Relaxed surfaces of Pr3InN (Pm-3m)

Miller indices refer to the conventional cell with roughly a = 5.0 Å. A slab's termination, or an adsorbate's site, needn't be the most stable one. Unless it was free, the lattice is the bulk crystal's, which may come from another functional.

A (100) slab with N added as an adsorbate (In4N5Pr12), relaxed in RPBE with the first 10 atoms held:
21
Lattice="5.1372 5.1372 0 -5.1372 5.1372 0 0 0 23.2658" pbc="T T F"
Pr -2.569 2.569 6.641
Pr 2.569 2.569 6.641
In 0 0 6.876
In 0 5.137 6.876
N -2.569 2.569 9.099
Pr 0 2.569 9.099
N 2.569 2.569 9.099
Pr -2.569 5.137 9.099
Pr 2.569 5.137 9.099
Pr 0 7.706 9.099
In 0 5.138 11.628
In 0 0.001 11.816
Pr -2.569 2.569 11.757
Pr 2.569 2.569 11.757
N -2.568 2.57 14.18
N 2.568 2.57 14.18
Pr 0 2.693 14.493
Pr -2.444 5.137 14.492
Pr 2.444 5.137 14.492
Pr 0 7.582 14.493
N 0 5.137 14.932
